Relaxed point defects in SiZnP2 (Pna21)

Each is one defect in a periodic cell, named by the atoms that it adds and removes. Nearby atoms may have rearranged, and its site needn't be the most stable one. Unless it was free, the lattice is the bulk crystal's, which may come from another functional.

One interstitial P atom (P49Si24Zn24, charge +1), relaxed in r2SCAN:
97
Lattice="6.4613 -7.596 0 -6.4613 -7.596 0 0 0 -18.5029" pbc="T T T"
Zn 4.809 -8.53 -18.481
Zn 1.551 -2.772 -18.493
P 0.124 -14.505 -16.501
P -4.424 -6.124 -16.521
P -1.673 -4.656 -16.259
P -1.872 -12.28 -16.243
P 1.483 -10.403 -16.169
P -1.644 -8.633 -16.16
P 1.431 -6.713 -16.244
P 4.586 -8.78 -16.074
P 1.549 -2.722 -16.118
Zn 0.329 -12.242 -15.354
Si 3.563 -10.599 -15.367
Si -2.799 -10.405 -15.364
Si 0.45 -8.545 -15.388
Zn 3.621 -6.693 -15.4
Zn 0.512 -4.714 -15.392
Zn -2.511 -6.655 -15.313
Si 0.19 -1.138 -15.226
P 3.675 -10.566 -13.124
P -2.75 -10.524 -13.123
P 0.472 -8.507 -13.14
P 3.76 -6.615 -13.053
P 0.544 -12.46 -13.043
P -2.674 -6.625 -13.014
P 0.548 -4.827 -13.048
P 0.437 -0.939 -13.038
Si -0.587 -14.271 -12.297
Zn -0.537 -10.476 -12.313
Zn -3.777 -8.581 -12.303
Zn 2.678 -8.579 -12.314
Si -0.536 -6.668 -12.308
Si -3.792 -4.796 -12.3
Si 2.675 -4.773 -12.322
Zn -0.579 -2.919 -12.256
P -0.534 -14.313 -10.057
P -0.505 -6.72 -10.065
P -3.772 -4.726 -10.059
P 2.708 -4.707 -10.075
P -0.425 -10.408 -9.965
P -3.654 -8.626 -9.959
P 2.813 -8.626 -9.967
P -0.438 -2.827 -9.924
Zn -1.556 -12.356 -9.234
Si 1.718 -10.461 -9.245
Si -1.507 -8.562 -9.247
Si 4.947 -8.569 -9.231
Zn -4.793 -6.683 -9.23
Zn 1.696 -6.667 -9.234
Zn -1.566 -4.786 -9.231
Si 1.717 -2.871 -9.237
P 1.759 -10.511 -6.981
P -1.473 -8.481 -6.985
P 4.988 -8.488 -6.969
P 1.758 -2.918 -6.972
P -1.587 -12.405 -6.873
P -4.819 -6.592 -6.87
P 1.658 -6.59 -6.875
P -1.587 -4.812 -6.87
Si -0.482 -14.237 -6.155
Zn -0.462 -10.445 -6.184
Zn -3.688 -8.545 -6.167
Zn 2.774 -8.546 -6.159
Si -0.465 -6.64 -6.167
Si -3.713 -4.753 -6.155
Zn -0.46 -2.856 -6.156
Si 2.753 -4.753 -6.145
P -0.508 -14.297 -3.904
P -0.467 -6.687 -3.916
P -3.741 -4.68 -3.902
P 2.734 -4.689 -3.89
P -0.583 -10.339 -3.837
P -3.795 -8.604 -3.817
P 2.675 -8.603 -3.809
P -0.561 -2.776 -3.801
Zn 0.489 -12.302 -3.162
Zn -2.678 -6.643 -3.173
Si -2.703 -10.436 -3.103
Si 3.768 -10.439 -3.098
Si 0.541 -8.529 -3.108
Zn 3.754 -6.648 -3.067
Zn 0.535 -4.725 -3.07
Si 0.536 -0.933 -3.1
P 0.517 -8.456 -0.851
P 0.377 -12.281 -0.815
P -2.724 -10.489 -0.841
P 3.773 -10.49 -0.835
P -2.728 -6.569 -0.822
P 0.555 -0.806 -0.84
P 3.649 -6.594 -0.707
P 0.462 -4.749 -0.714
Si -4.87 -6.447 -0.206
Si -1.738 -12.337 -0.027
Zn 1.56 -10.399 -0.047
Zn -1.677 -8.549 -0.033
Si 1.503 -6.62 -0.01
Si -1.679 -4.733 -0.031

One interstitial P atom (P49Si24Zn24, charge +3), loosely relaxed in r2SCAN:
97
Lattice="6.4613 -7.596 0 -6.4613 -7.596 0 0 0 -18.5029" pbc="T T T"
Zn 0.207 -12.137 -16.758
P -2.003 -12.327 -16.354
P 1.475 -6.78 -16.263
P -1.713 -4.721 -16.27
P -1.637 -8.69 -16.17
P -4.922 -6.782 -16.223
P 1.66 -10.331 -16.111
P 4.822 -8.624 -16.146
P 1.57 -2.753 -16.149
Si 3.832 -10.488 -15.368
Si -2.792 -10.45 -15.385
Zn -2.596 -6.719 -15.367
Zn 3.665 -6.731 -15.389
Zn 0.5 -4.776 -15.403
Si 0.426 -8.54 -15.346
Si 0.426 -0.995 -15.321
P 1.79 -12.5 -14.875
P -2.708 -10.542 -13.15
P 3.778 -10.52 -13.118
P 0.533 -8.491 -13.119
P 3.802 -6.607 -13.069
P 0.596 -4.83 -13.061
P 0.531 -0.925 -13.106
P 0.641 -12.423 -12.989
P -2.619 -6.626 -13.012
Si -0.55 -14.318 -12.33
Zn -0.527 -10.416 -12.316
Zn -3.71 -8.589 -12.29
Zn 2.747 -8.567 -12.296
Si -0.486 -6.656 -12.294
Si 2.715 -4.773 -12.314
Zn -0.476 -2.896 -12.27
Si -3.651 -4.77 -12.227
P -0.485 -14.291 -10.087
P -0.487 -6.71 -10.059
P 2.741 -4.709 -10.075
P -0.38 -10.418 -9.976
P -3.623 -8.62 -9.961
P 2.841 -8.61 -9.963
P -3.7 -4.711 -10.011
P -0.393 -2.811 -9.944
Si -1.48 -8.567 -9.256
Si 4.983 -8.556 -9.25
Zn -1.526 -12.351 -9.234
Si 1.758 -10.451 -9.236
Zn -4.753 -6.673 -9.233
Zn 1.711 -6.659 -9.235
Zn -1.497 -4.762 -9.193
Si 1.751 -2.867 -9.243
P 1.762 -10.52 -6.979
P -1.467 -8.5 -6.993
P 4.997 -8.489 -6.984
P 1.758 -2.927 -6.985
P -1.583 -12.413 -6.88
P -4.819 -6.594 -6.879
P 1.644 -6.6 -6.882
P -1.574 -4.816 -6.847
Si -0.479 -14.24 -6.161
Zn -0.458 -10.46 -6.187
Zn -3.69 -8.548 -6.206
Zn 2.774 -8.548 -6.197
Si -0.476 -6.659 -6.162
Si -3.709 -4.765 -6.164
Si 2.747 -4.768 -6.175
Zn -0.455 -2.855 -6.163
P -0.527 -14.311 -3.893
P -0.509 -6.719 -3.904
P -3.73 -4.705 -3.903
P 2.715 -4.712 -3.925
P -0.6 -10.392 -3.829
P -3.821 -8.607 -3.849
P 2.637 -8.637 -3.841
P -0.58 -2.794 -3.8
Zn 0.516 -12.33 -3.19
Si -2.743 -10.45 -3.159
Si 3.745 -10.45 -3.119
Si 0.508 -8.566 -3.13
Zn -2.72 -6.673 -3.127
Zn 3.713 -6.683 -3.14
Zn 0.518 -4.756 -3.116
Si 0.519 -0.953 -3.12
P -2.797 -10.499 -0.909
P 0.437 -8.516 -0.861
P 3.733 -10.522 -0.845
P 3.556 -6.677 -0.788
P 0.478 -0.914 -0.84
P 0.293 -12.43 -0.717
P -2.838 -6.603 -0.745
P 0.396 -4.826 -0.749
Si -1.951 -12.389 -0.122
Zn 1.53 -10.435 -0.121
Si -4.972 -6.656 -0.097
Zn -1.747 -8.586 -0.041
Zn 4.751 -8.559 -0.019
Si 1.44 -6.688 -0.038
Si -1.732 -4.768 -0.039
Zn 1.497 -2.869 -0.023

One interstitial P atom (P49Si24Zn24, charge -1), loosely relaxed in r2SCAN:
97
Lattice="6.4613 -7.596 0 -6.4613 -7.596 0 0 0 -18.5029" pbc="T T T"
Si -1.74 -12.335 -18.491
Zn 1.529 -10.456 -18.493
Zn 1.558 -2.785 -18.494
Zn 4.803 -8.535 -18.431
P -4.365 -6.028 -16.498
P 0.079 -14.399 -16.389
P -1.644 -4.67 -16.261
P -2.01 -12.207 -16.237
P -1.632 -8.618 -16.171
P 1.416 -6.684 -16.245
P 1.416 -10.455 -16.119
P 4.524 -8.784 -16.067
P 1.508 -2.667 -16.124
Si 3.527 -10.635 -15.407
Si -2.864 -10.344 -15.413
Si 0.468 -8.541 -15.424
Zn 3.621 -6.694 -15.411
Zn 0.529 -4.673 -15.412
Zn 0.162 -12.261 -15.294
Zn -2.524 -6.673 -15.343
Si 0.164 -1.06 -15.312
P -2.752 -10.504 -13.153
P 0.481 -8.497 -13.16
P 3.672 -10.58 -13.148
P 3.764 -6.602 -13.051
P 0.553 -4.823 -13.056
P 0.431 -0.936 -13.088
P 0.535 -12.449 -13.006
P -2.67 -6.628 -13.026
Si -0.579 -14.279 -12.315
Zn -0.539 -10.456 -12.326
Zn -3.796 -8.58 -12.32
Zn 2.69 -8.582 -12.346
Si -0.534 -6.668 -12.328
Si -3.793 -4.799 -12.317
Si 2.682 -4.754 -12.347
Zn -0.576 -2.903 -12.301
P -0.535 -14.324 -10.064
P -0.501 -6.716 -10.075
P -3.766 -4.732 -10.066
P 2.72 -4.702 -10.09
P -0.423 -10.404 -9.967
P -3.65 -8.624 -9.964
P 2.817 -8.626 -9.981
P -0.431 -2.83 -9.949
Si 1.725 -10.463 -9.258
Si -1.502 -8.559 -9.252
Zn 1.703 -6.662 -9.254
Zn -1.547 -12.363 -9.238
Si 4.951 -8.578 -9.242
Zn -4.796 -6.683 -9.235
Zn -1.561 -4.782 -9.238
Si 1.721 -2.872 -9.25
P 1.761 -10.516 -6.993
P -1.467 -8.485 -6.986
P 4.992 -8.49 -6.978
P 1.765 -2.924 -6.983
P -1.575 -12.416 -6.873
P -4.815 -6.594 -6.873
P 1.671 -6.59 -6.892
P -1.577 -4.819 -6.874
Zn -0.458 -10.45 -6.168
Zn 2.776 -8.551 -6.157
Zn -3.687 -8.548 -6.161
Si -0.448 -6.648 -6.17
Si -3.707 -4.755 -6.153
Zn -0.456 -2.857 -6.153
Si -0.473 -14.249 -6.138
Si 2.764 -4.756 -6.144
P -0.493 -14.31 -3.89
P -0.433 -6.701 -3.931
P -3.725 -4.685 -3.91
P 2.748 -4.688 -3.893
P -0.558 -10.366 -3.825
P -3.781 -8.604 -3.818
P 2.687 -8.616 -3.81
P -0.553 -2.773 -3.801
Zn -2.636 -6.64 -3.186
Zn 0.517 -12.329 -3.097
Si 3.778 -10.451 -3.07
Si -2.684 -10.433 -3.093
Si 0.558 -8.547 -3.09
Zn 3.76 -6.653 -3.054
Zn 0.542 -4.725 -3.069
Si 0.559 -0.94 -3.053
P -2.722 -6.568 -0.879
P 0.391 -12.364 -0.765
P -2.707 -10.486 -0.844
P 3.754 -10.498 -0.817
P 0.538 -8.478 -0.84
P 0.544 -0.82 -0.802
P 3.656 -6.596 -0.702
P 0.464 -4.763 -0.722
Si -4.82 -6.521 -0.059
Zn -1.679 -8.514 -0.044
Si 1.512 -6.625 -0.004
Si -1.687 -4.756 -0.034

One interstitial P atom (P49Si24Zn24, charge -3), relaxed in r2SCAN:
97
Lattice="6.4613 -7.596 0 -6.4613 -7.596 0 0 0 -18.5029" pbc="T T T"
Si -1.666 -12.307 -18.492
Zn 1.57 -10.393 -18.456
Zn 4.805 -8.472 -18.4
Zn 1.575 -2.79 -18.417
Si -4.715 -6.453 -18.257
Si -1.711 -4.641 -18.337
P -3.237 -5.003 -16.728
P -0.831 -3.406 -16.389
P 1.417 -6.653 -16.257
P -1.635 -12.282 -16.228
P 1.461 -10.34 -16.079
P -1.607 -8.545 -16.131
P -5.158 -7.07 -16.147
P 1.88 -2.805 -16.054
P 4.462 -8.358 -16.039
Si 3.627 -10.466 -15.555
Si 0.128 -1.338 -15.569
Zn 0.578 -12.501 -15.471
Si -2.523 -10.431 -15.397
Si 0.465 -8.466 -15.407
Zn -2.925 -6.824 -15.351
Zn 3.564 -6.41 -15.364
Zn 0.676 -4.712 -15.311
P 3.695 -10.531 -13.232
P 0.438 -0.973 -13.246
P 0.587 -12.446 -13.076
P -2.648 -10.499 -13.119
P 0.5 -8.457 -13.141
P -2.652 -6.597 -13.03
P 3.784 -6.558 -13.03
P 0.6 -4.79 -12.993
Si -0.517 -14.305 -12.397
Zn -3.809 -8.578 -12.401
Zn 2.725 -8.568 -12.376
Si -3.751 -4.748 -12.363
Zn -0.456 -10.47 -12.316
Si -0.516 -6.638 -12.326
Si 2.741 -4.722 -12.304
Zn -0.592 -2.856 -12.324
P -0.487 -14.314 -10.114
P -0.495 -6.706 -10.066
P -3.723 -4.687 -10.089
P -0.378 -10.394 -9.953
P -3.634 -8.604 -9.989
P 2.848 -8.599 -9.985
P 2.744 -4.676 -10.05
P -0.404 -2.797 -9.951
Si -1.49 -8.555 -9.252
Zn -1.51 -12.362 -9.242
Si 1.765 -10.44 -9.246
Si 4.984 -8.543 -9.246
Zn -4.755 -6.643 -9.246
Zn 1.712 -6.647 -9.244
Zn -1.528 -4.752 -9.236
Si 1.743 -2.841 -9.238
P 1.781 -10.508 -6.978
P -1.458 -8.476 -6.977
P 5.011 -8.472 -6.972
P 1.77 -2.908 -6.973
P -1.554 -12.414 -6.864
P -4.795 -6.572 -6.866
P 1.672 -6.57 -6.874
P -1.563 -4.806 -6.866
Zn 2.786 -8.534 -6.15
Si -0.448 -14.24 -6.106
Zn -0.443 -10.441 -6.142
Zn -3.683 -8.539 -6.139
Si -0.449 -6.636 -6.139
Si -3.684 -4.741 -6.119
Si 2.779 -4.736 -6.129
Zn -0.448 -2.843 -6.126
P -0.459 -14.307 -3.856
P -0.472 -6.702 -3.9
P -3.702 -4.677 -3.878
P 2.749 -4.675 -3.882
P -0.526 -10.373 -3.792
P -3.793 -8.619 -3.798
P 2.696 -8.589 -3.811
P -0.541 -2.766 -3.786
Si -2.662 -10.428 -3.06
Si 0.569 -8.525 -3.065
Zn -2.688 -6.671 -3.083
Zn 0.559 -12.34 -3.004
Si 3.794 -10.419 -3.048
Zn 3.782 -6.629 -3.044
Zn 0.532 -4.733 -3.026
Si 0.557 -0.95 -2.964
P -2.675 -10.467 -0.818
P 3.777 -10.43 -0.827
P 0.56 -8.437 -0.825
P -2.701 -6.539 -0.787
P 0.478 -12.364 -0.668
P 3.673 -6.534 -0.706
P 0.438 -4.737 -0.695
P 0.592 -0.768 -0.727
Zn -1.657 -8.483 -0.016
Si 1.523 -6.563 -0.011

One interstitial P atom (P49Si24Zn24, charge +2, atomic moments summing to 0.6 μB), loosely relaxed in r2SCAN:
97
Lattice="6.4613 -7.596 0 -6.4613 -7.596 0 0 0 -18.5029" pbc="T T T"
Zn 4.751 -8.554 -18.495
Zn 0.265 -11.678 -16.554
P 1.774 -9.946 -16.351
P -1.909 -12.293 -16.324
P 1.477 -6.62 -16.257
P -1.756 -4.701 -16.274
P -1.612 -8.662 -16.165
P -4.89 -6.955 -16.202
P 4.826 -8.651 -16.12
P 1.578 -2.793 -16.144
Si 3.728 -10.489 -15.379
Si -2.783 -10.443 -15.391
Si 0.479 -8.424 -15.386
Zn -2.592 -6.704 -15.362
Zn 3.702 -6.712 -15.406
Zn 0.445 -4.717 -15.402
Si 0.428 -1.069 -15.309
P 1.628 -12.744 -14.965
P -2.705 -10.559 -13.153
P 3.727 -10.561 -13.13
P 0.539 -8.518 -13.148
P 3.797 -6.633 -13.071
P 0.583 -4.861 -13.06
P 0.518 -0.989 -13.086
P 0.628 -12.55 -13.019
P -2.606 -6.656 -13.013
Zn -0.493 -10.486 -12.383
Si -0.563 -14.377 -12.309
Zn -3.713 -8.606 -12.298
Zn 2.74 -8.59 -12.303
Si -0.483 -6.697 -12.295
Si -3.682 -4.819 -12.256
Si 2.71 -4.793 -12.327
Zn -0.527 -2.945 -12.276
P -0.495 -14.329 -10.071
P -0.478 -6.746 -10.058
P 2.739 -4.729 -10.083
P -0.374 -10.449 -10.015
P -3.623 -8.646 -9.965
P 2.837 -8.638 -9.963
P -3.704 -4.742 -10.029
P -0.401 -2.832 -9.944
Si -1.476 -8.603 -9.268
Zn -1.526 -12.369 -9.24
Si 1.754 -10.483 -9.247
Si 4.974 -8.582 -9.237
Zn -4.754 -6.7 -9.234
Zn 1.719 -6.681 -9.233
Zn -1.499 -4.793 -9.217
Si 1.747 -2.889 -9.249
P 1.755 -10.532 -6.984
P -1.471 -8.515 -7
P 4.989 -8.496 -6.973
P 1.76 -2.937 -6.987
P -1.578 -12.417 -6.879
P -4.822 -6.601 -6.876
P 1.641 -6.602 -6.879
P -1.583 -4.822 -6.866
Si -0.478 -14.245 -6.151
Zn -0.46 -10.466 -6.161
Zn -3.693 -8.556 -6.194
Zn 2.765 -8.557 -6.189
Si -0.487 -6.662 -6.178
Si -3.714 -4.773 -6.156
Si 2.753 -4.773 -6.169
Zn -0.455 -2.862 -6.177
P -0.505 -14.299 -3.882
P -0.52 -6.706 -3.927
P -3.738 -4.701 -3.895
P 2.722 -4.705 -3.919
P -0.587 -10.392 -3.803
P -3.813 -8.603 -3.835
P 2.644 -8.623 -3.838
P -0.569 -2.785 -3.822
Zn 0.522 -12.327 -3.084
Si -2.734 -10.445 -3.137
Si 3.76 -10.447 -3.137
Si 0.506 -8.535 -3.144
Zn -2.721 -6.664 -3.094
Zn 3.732 -6.673 -3.129
Zn 0.516 -4.749 -3.123
Si 0.523 -0.949 -3.106
P -2.79 -10.503 -0.887
P 3.748 -10.505 -0.879
P 0.428 -8.452 -0.893
P 3.573 -6.651 -0.772
P 0.376 -4.8 -0.763
P 0.478 -0.9 -0.832
P -2.862 -6.601 -0.72
P 0.327 -12.397 -0.629
Zn 1.546 -10.349 -0.206
Si -1.901 -12.375 -0.08
Zn -1.745 -8.575 -0.032
Si -4.994 -6.653 -0.022
Si 1.448 -6.635 -0.035
Si -1.755 -4.76 -0.038
Zn 1.492 -2.86 -0.016

One interstitial Zn atom (P48Si24Zn25, charge +2), relaxed in r2SCAN:
97
Lattice="6.4613 -7.596 0 -6.4613 -7.596 0 0 0 -18.5029" pbc="T T T"
P -1.758 -12.282 -16.257
P -5.006 -6.711 -16.263
P 1.475 -6.707 -16.254
P 1.587 -10.383 -16.157
P 4.821 -8.598 -16.156
P -1.759 -4.677 -16.243
P -1.633 -8.621 -16.137
P 1.59 -2.784 -16.138
Zn -2.787 -6.675 -15.553
Zn 0.458 -12.334 -15.47
Zn 0.463 -4.744 -15.464
Si -2.744 -10.451 -15.432
Si 3.711 -10.422 -15.448
Si 0.496 -8.552 -15.439
Zn 3.689 -6.65 -15.447
Si 0.479 -0.958 -15.435
P -2.687 -10.517 -13.17
P 3.757 -10.436 -13.191
P 0.53 -8.498 -13.177
P 0.5 -0.875 -13.171
P 0.56 -12.39 -13.107
P 3.813 -6.575 -13.081
P -2.63 -6.531 -13.096
P 0.602 -4.778 -13.096
Si -0.52 -14.23 -12.361
Zn -3.774 -8.626 -12.39
Si -0.434 -6.636 -12.415
Si 2.723 -4.745 -12.362
Si -3.782 -4.631 -12.428
Zn -0.51 -2.842 -12.356
Zn -0.499 -10.438 -12.327
Zn 2.724 -8.511 -12.327
Zn -2.79 -6.663 -10.74
P -0.522 -14.305 -10.103
P -0.492 -6.743 -10.104
P 2.717 -4.692 -10.1
P -3.758 -4.595 -10.133
P -0.392 -10.447 -9.971
P 2.809 -8.594 -9.971
P -0.428 -2.784 -10.002
P -3.612 -8.71 -9.938
Zn -1.554 -12.376 -9.218
Si 1.709 -10.395 -9.18
Si -1.447 -8.648 -9.194
Si 4.954 -8.545 -9.234
Zn -4.859 -6.641 -9.166
Zn 1.764 -6.623 -9.172
Zn -1.516 -4.694 -9.196
Si 1.666 -2.921 -9.21
P -1.464 -8.496 -6.956
P 4.988 -8.488 -6.978
P 1.75 -2.924 -6.967
P -1.589 -12.411 -6.868
P 1.758 -10.508 -6.945
P -1.587 -4.82 -6.864
P -4.816 -6.587 -6.845
P 1.644 -6.589 -6.845
Zn -3.689 -8.551 -6.153
Si -0.49 -14.242 -6.132
Zn -0.464 -10.466 -6.133
Zn 2.777 -8.541 -6.137
Si -0.477 -6.648 -6.125
Si -3.707 -4.754 -6.124
Si 2.753 -4.755 -6.124
Zn -0.468 -2.855 -6.149
P -0.499 -14.306 -3.888
P -0.5 -6.708 -3.881
P -3.73 -4.696 -3.881
P 2.733 -4.694 -3.881
P -0.569 -10.388 -3.799
P -3.797 -8.608 -3.811
P 2.668 -8.608 -3.801
P -0.57 -2.795 -3.811
Zn 0.521 -12.342 -3.072
Si -2.701 -10.442 -3.088
Si 3.763 -10.445 -3.088
Si 0.532 -8.551 -3.089
Zn -2.709 -6.657 -3.067
Zn 3.754 -6.653 -3.068
Zn 0.525 -4.742 -3.07
Si 0.529 -0.958 -3.097
P -2.732 -10.499 -0.837
P 3.734 -10.504 -0.838
P 0.497 -8.491 -0.839
P 0.5 -0.904 -0.846
P 0.406 -12.398 -0.727
P -2.828 -6.592 -0.717
P 3.636 -6.59 -0.724
P 0.41 -4.802 -0.722
Si -1.738 -12.343 -0.024
Zn 1.531 -10.443 -0.027
Zn -1.7 -8.547 -0.013
Zn 4.763 -8.545 -0.026
Si -4.976 -6.649 -0.033
Si 1.495 -6.647 -0.023
Si -1.733 -4.75 -0.02
Zn 1.532 -2.847 -0.009

One interstitial Zn atom (P48Si24Zn25, charge +1, atomic moments summing to 0.5 μB), relaxed in r2SCAN:
97
Lattice="6.4613 -7.596 0 -6.4613 -7.596 0 0 0 -18.5029" pbc="T T T"
P -1.762 -12.277 -16.256
P -4.997 -6.709 -16.258
P 1.476 -6.707 -16.252
P -1.749 -4.668 -16.254
P 1.589 -10.385 -16.147
P -1.628 -8.617 -16.143
P 4.824 -8.602 -16.149
P 1.59 -2.781 -16.136
Zn 0.455 -12.338 -15.456
Zn -2.767 -6.658 -15.537
Si -2.744 -10.44 -15.423
Si 3.714 -10.427 -15.431
Si 0.497 -8.551 -15.429
Zn 3.692 -6.65 -15.443
Zn 0.468 -4.741 -15.447
Si 0.481 -0.953 -15.423
P -2.702 -10.5 -13.163
P 3.75 -10.46 -13.174
P 0.535 -8.499 -13.172
P 0.483 -0.879 -13.164
P 0.551 -12.386 -13.098
P 3.809 -6.574 -13.085
P -2.632 -6.534 -13.12
P 0.61 -4.778 -13.085
Si -0.529 -14.227 -12.353
Zn -3.785 -8.593 -12.382
Si -0.437 -6.637 -12.402
Si -3.792 -4.663 -12.401
Si 2.729 -4.741 -12.351
Zn -0.51 -10.434 -12.319
Zn 2.732 -8.516 -12.325
Zn -0.516 -2.85 -12.331
Zn -2.76 -6.663 -10.735
P -0.529 -14.303 -10.097
P -0.438 -6.748 -10.09
P 2.741 -4.716 -10.096
P -3.793 -4.626 -10.106
P -0.41 -10.406 -9.965
P 2.842 -8.583 -9.973
P -0.422 -2.799 -9.982
P -3.665 -8.679 -9.933
Zn -1.534 -12.353 -9.228
Si 1.704 -10.37 -9.217
Si -1.493 -8.61 -9.209
Si 4.963 -8.554 -9.243
Zn -4.861 -6.645 -9.175
Zn 1.785 -6.646 -9.192
Zn -1.526 -4.72 -9.222
Si 1.688 -2.948 -9.222
P 1.758 -10.504 -6.969
P -1.48 -8.496 -6.96
P 4.989 -8.493 -6.984
P 1.752 -2.944 -6.972
P -1.588 -12.412 -6.874
P 1.643 -6.593 -6.856
P -1.59 -4.822 -6.877
P -4.82 -6.592 -6.845
Zn -0.459 -10.461 -6.154
Zn -3.702 -8.562 -6.155
Zn 2.776 -8.543 -6.151
Zn -0.466 -2.863 -6.157
Si -0.491 -14.245 -6.14
Si -0.484 -6.651 -6.139
Si -3.712 -4.752 -6.143
Si 2.754 -4.766 -6.128
P -0.502 -14.308 -3.891
P -0.5 -6.71 -3.89
P -3.733 -4.691 -3.894
P 2.731 -4.695 -3.883
P -0.565 -10.386 -3.81
P -3.798 -8.614 -3.808
P 2.668 -8.608 -3.808
P -0.569 -2.793 -3.811
Zn 0.52 -12.342 -3.074
Si -2.696 -10.447 -3.092
Si 3.762 -10.445 -3.093
Si 0.534 -8.549 -3.092
Zn -2.711 -6.653 -3.075
Zn 3.753 -6.654 -3.07
Zn 0.522 -4.745 -3.071
Si 0.529 -0.956 -3.095
P -2.732 -10.498 -0.839
P 3.732 -10.499 -0.842
P 0.503 -8.492 -0.839
P 0.504 -0.9 -0.843
P 0.404 -12.397 -0.726
P -2.826 -6.591 -0.724
P 3.638 -6.591 -0.723
P 0.408 -4.803 -0.722
Si -1.74 -12.34 -0.02
Zn 1.533 -10.444 -0.013
Zn -1.696 -8.547 -0.014
Zn 4.767 -8.545 -0.015
Si -4.971 -6.645 -0.026
Si 1.497 -6.645 -0.019
Si -1.736 -4.743 -0.023
Zn 1.532 -2.847 -0.002

One interstitial Si atom (P48Si25Zn24, charge +4), loosely relaxed in r2SCAN:
97
Lattice="6.4613 -7.596 0 -6.4613 -7.596 0 0 0 -18.5029" pbc="T T T"
P -1.757 -12.289 -16.265
P -5.041 -6.708 -16.27
P 1.476 -6.706 -16.257
P 1.58 -10.384 -16.169
P 4.819 -8.599 -16.171
P -1.759 -4.678 -16.226
P 1.589 -2.791 -16.151
P -1.631 -8.633 -16.133
Zn -2.811 -6.697 -15.679
Zn 0.452 -12.324 -15.484
Si -2.747 -10.463 -15.455
Si 3.702 -10.415 -15.474
Si 0.502 -8.55 -15.457
Zn 3.688 -6.655 -15.472
Zn 0.467 -4.745 -15.484
Si 0.474 -0.97 -15.459
P -2.661 -10.544 -13.19
P 3.761 -10.422 -13.214
P 0.535 -8.501 -13.187
P 0.485 -0.866 -13.19
P 0.545 -12.381 -13.118
P 3.809 -6.58 -13.095
P 0.605 -4.762 -13.106
P -2.64 -6.528 -12.985
Zn -3.81 -8.711 -12.45
Si -3.81 -4.583 -12.47
Si -0.528 -14.225 -12.376
Si -0.387 -6.63 -12.445
Si 2.729 -4.75 -12.384
Zn -0.515 -2.835 -12.382
Zn -0.489 -10.427 -12.324
Zn 2.725 -8.507 -12.343
Si -2.767 -6.666 -10.732
P -3.695 -4.628 -10.177
P -0.53 -14.298 -10.119
P -0.594 -6.738 -10.112
P 2.713 -4.665 -10.118
P -0.372 -10.48 -9.97
P -3.538 -8.67 -9.974
P 2.792 -8.616 -9.987
P -0.428 -2.738 -10.033
Zn -1.561 -12.387 -9.188
Si 4.942 -8.522 -9.218
Si 1.632 -2.921 -9.192
Si 1.708 -10.401 -9.125
Si -1.398 -8.694 -9.133
Zn -4.905 -6.612 -9.135
Zn 1.828 -6.604 -9.135
Zn -1.465 -4.603 -9.124
P 4.981 -8.489 -6.972
P 1.748 -2.916 -6.969
P -1.589 -12.416 -6.857
P 1.754 -10.511 -6.911
P -1.459 -8.511 -6.919
P -4.81 -6.585 -6.836
P 1.648 -6.595 -6.834
P -1.582 -4.819 -6.83
Si -0.494 -14.247 -6.119
Zn -0.471 -10.489 -6.096
Zn -3.692 -8.548 -6.135
Zn 2.781 -8.542 -6.105
Si -0.468 -6.654 -6.104
Si -3.704 -4.757 -6.099
Si 2.756 -4.752 -6.112
Zn -0.468 -2.841 -6.126
P -0.494 -14.307 -3.884
P -0.498 -6.71 -3.87
P -3.728 -4.698 -3.867
P 2.73 -4.691 -3.879
P -0.569 -10.391 -3.779
P -3.796 -8.607 -3.807
P 2.668 -8.613 -3.782
P -0.567 -2.796 -3.801
Zn 0.521 -12.345 -3.07
Si -2.704 -10.442 -3.081
Si 3.767 -10.448 -3.076
Si 0.533 -8.554 -3.078
Zn -2.706 -6.66 -3.067
Zn 3.756 -6.653 -3.071
Zn 0.524 -4.742 -3.067
Si 0.53 -0.959 -3.091
P -2.735 -10.5 -0.834
P 3.734 -10.507 -0.828
P 0.498 -8.492 -0.832
P 0.498 -0.903 -0.844
P 0.4 -12.399 -0.732
P -2.832 -6.598 -0.719
P 3.633 -6.59 -0.731
P 0.403 -4.805 -0.722
Si -1.741 -12.346 -0.035
Zn 1.527 -10.448 -0.044
Zn -1.701 -8.548 -0.024
Zn 4.76 -8.54 -0.045
Si -4.981 -6.646 -0.044
Si 1.495 -6.644 -0.03
Si -1.738 -4.759 -0.02
Zn 1.527 -2.851 -0.03
